Relaxed structures from a DFT study of CH3NHC adsorbed on Al/Co-terminated CoAl(110)

They can include metastable forms and reference structures, such as a clean host or a free molecule. Learned potentials proposed many of the starting structures, and made any amorphous part.

A slab (Al32C2Co32H4N), relaxed in rev-vdW-DF2 with the first 32 atoms held:
71
Lattice="9.8332 0 0 -3.2777 9.2708 0 0 0 22.5" pbc="T T F"
Al 0 0 6
Co 2.458 0 6
Al 4.917 0 6
Co 7.375 0 6
Co -0.819 2.318 6
Al 1.639 2.318 6
Co 4.097 2.318 6
Al 6.555 2.318 6
Al -1.639 4.635 6
Co 0.819 4.635 6
Al 3.278 4.635 6
Co 5.736 4.635 6
Co -2.458 6.953 6
Al 0 6.953 6
Co 2.458 6.953 6
Al 4.917 6.953 6
Co 0.819 1.159 8.007
Al 3.278 1.159 8.007
Co 5.736 1.159 8.007
Al 8.194 1.159 8.007
Al 0 3.477 8.007
Co 2.458 3.477 8.007
Al 4.917 3.477 8.007
Co 7.375 3.477 8.007
Co -0.819 5.794 8.007
Al 1.639 5.794 8.007
Co 4.097 5.794 8.007
Al 6.555 5.794 8.007
Al -1.639 8.112 8.007
Co 0.819 8.112 8.007
Al 3.278 8.112 8.007
Co 5.736 8.112 8.007
Al 0.002 0.003 10.024
Co 2.45 0 10.002
Al 4.907 0.007 10.022
Co -0.816 2.31 10.002
Al 1.638 2.317 10.022
Co 4.093 2.326 10.002
Al 6.555 2.318 10.007
Al -1.629 4.629 10.022
Co 0.828 4.635 10.002
Al 3.275 4.632 10.024
Co 5.729 4.642 10.005
Co 2.467 6.948 10.005
Al 0 6.953 10.007
Al 4.917 6.954 9.994
Co 7.367 6.957 10.005
Co 4.103 9.265 10.005
Co 5.74 1.197 11.938
Co 7.37 3.439 11.938
Co -0.785 5.811 11.938
Co 0.785 8.095 11.938
Co 0.817 1.155 11.954
Co 2.459 3.478 11.953
Co 4.166 5.892 12.017
Co 5.668 8.016 12.018
Al 3.286 1.152 12.135
Al -0.009 3.483 12.135
Al 4.915 3.511 12.147
Al 6.64 5.736 12.113
Al 1.671 5.804 12.148
Al 3.194 8.172 12.111
Al 8.195 1.125 12.153
Al -1.672 8.102 12.153
C 4.913 6.952 13.335
N 4.907 6.95 14.668
H 4.53 4.953 15.237
H 5.416 7.688 15.155
H 3.111 6.029 15.299
C 4.194 5.97 15.486
H 4.397 6.177 16.544

A slab (Al32C2Co32H4N), relaxed in rev-vdW-DF2 with the first 32 atoms held:
71
Lattice="9.8332 0 0 -3.2777 9.2708 0 0 0 22.5" pbc="T T F"
Al 0 0 6
Co 2.458 0 6
Al 4.917 0 6
Co 7.375 0 6
Co -0.819 2.318 6
Al 1.639 2.318 6
Co 4.097 2.318 6
Al 6.555 2.318 6
Al -1.639 4.635 6
Co 0.819 4.635 6
Al 3.278 4.635 6
Co 5.736 4.635 6
Co -2.458 6.953 6
Al 0 6.953 6
Co 2.458 6.953 6
Al 4.917 6.953 6
Co 0.819 1.159 8.007
Al 3.278 1.159 8.007
Co 5.736 1.159 8.007
Al 8.194 1.159 8.007
Al 0 3.477 8.007
Co 2.458 3.477 8.007
Al 4.917 3.477 8.007
Co 7.375 3.477 8.007
Co -0.819 5.794 8.007
Al 1.639 5.794 8.007
Co 4.097 5.794 8.007
Al 6.555 5.794 8.007
Al -1.639 8.112 8.007
Co 0.819 8.112 8.007
Al 3.278 8.112 8.007
Co 5.736 8.112 8.007
Al 0 0 10.04
Co 2.445 0.006 10.012
Co -0.791 2.317 10.032
Al 1.639 2.314 10.015
Co 4.096 2.33 9.994
Al 6.559 2.316 10.001
Co 0.827 4.615 10.031
Al 3.283 4.644 10.011
Co 5.73 4.632 9.998
Al 8.185 4.64 10.017
Al 0.001 6.948 10.003
Co 2.46 6.949 9.997
Al 4.916 6.947 10.019
Co 7.369 6.958 9.993
Al 1.651 9.264 10.01
Co 4.104 9.263 9.989
Co 5.775 1.159 11.928
Co 7.339 3.454 11.931
Co -0.82 5.826 11.926
Co 0.819 8.089 11.933
Al 3.394 1.11 12.04
Co 2.475 3.381 12.03
Co 4.086 5.777 11.95
Co 5.727 8.088 11.95
Al 8.186 1.144 12.077
Co 0.874 1.164 12.09
Al 1.636 5.794 12.121
Al 6.558 5.775 12.136
Al -1.632 8.091 12.119
Al 3.271 8.104 12.141
Al 4.914 3.462 12.166
Al -0.115 3.57 12.178
C 1.344 2.64 13.25
N 1.243 1.621 14.174
H 2.133 1.234 14.521
H 9.099 1.998 14.779
C 0.182 1.557 15.192
H -0.003 0.508 15.455
H 0.485 2.123 16.087
